Relaxed structures: NaZnHCl2

Hydrostatic pressure was applied to NaZnHCl2. The atoms and the lattice relaxed at each pressure.

NaZnHCl2 (Pmmm), unstable to distortion according to a learned potential, relaxed in PBE (GPAW):
{"group": "Pmmm", "cell": {"a": 3.451, "b": 3.591, "c": 7.108}, "sites": [["Cl", "2s", 0.5, 0, 0.2654], ["H", "1e", 0, 0.5, 0], ["Na", "1g", 0, 0.5, 0.5], ["Zn", "1f", 0.5, 0.5, 0]]}

NaZnHCl2 (Pmmm), at 5 GPa, relaxed in PBE (GPAW):
{"group": "Pmmm", "cell": {"a": 3.348, "b": 3.449, "c": 6.889}, "sites": [["Cl", "2s", 0.5, 0, 0.2694], ["H", "1e", 0, 0.5, 0], ["Na", "1g", 0, 0.5, 0.5], ["Zn", "1f", 0.5, 0.5, 0]]}

NaZnHCl2 (Pmmm), at 10 GPa, relaxed in PBE (GPAW):
{"group": "Pmmm", "cell": {"a": 3.275, "b": 3.351, "c": 6.747}, "sites": [["Cl", "2s", 0.5, 0, 0.2718], ["H", "1e", 0, 0.5, 0], ["Na", "1g", 0, 0.5, 0.5], ["Zn", "1f", 0.5, 0.5, 0]]}

NaZnHCl2 (Pmmm), at 15 GPa, relaxed in PBE (GPAW):
{"group": "Pmmm", "cell": {"a": 3.219, "b": 3.276, "c": 6.641}, "sites": [["Cl", "2s", 0.5, 0, 0.2735], ["H", "1e", 0, 0.5, 0], ["Na", "1g", 0, 0.5, 0.5], ["Zn", "1f", 0.5, 0.5, 0]]}

NaZnHCl2 (Pmmm), at 20 GPa, relaxed in PBE (GPAW):
{"group": "Pmmm", "cell": {"a": 3.172, "b": 3.215, "c": 6.557}, "sites": [["Cl", "2s", 0.5, 0, 0.2748], ["H", "1e", 0, 0.5, 0], ["Na", "1g", 0, 0.5, 0.5], ["Zn", "1f", 0.5, 0.5, 0]]}
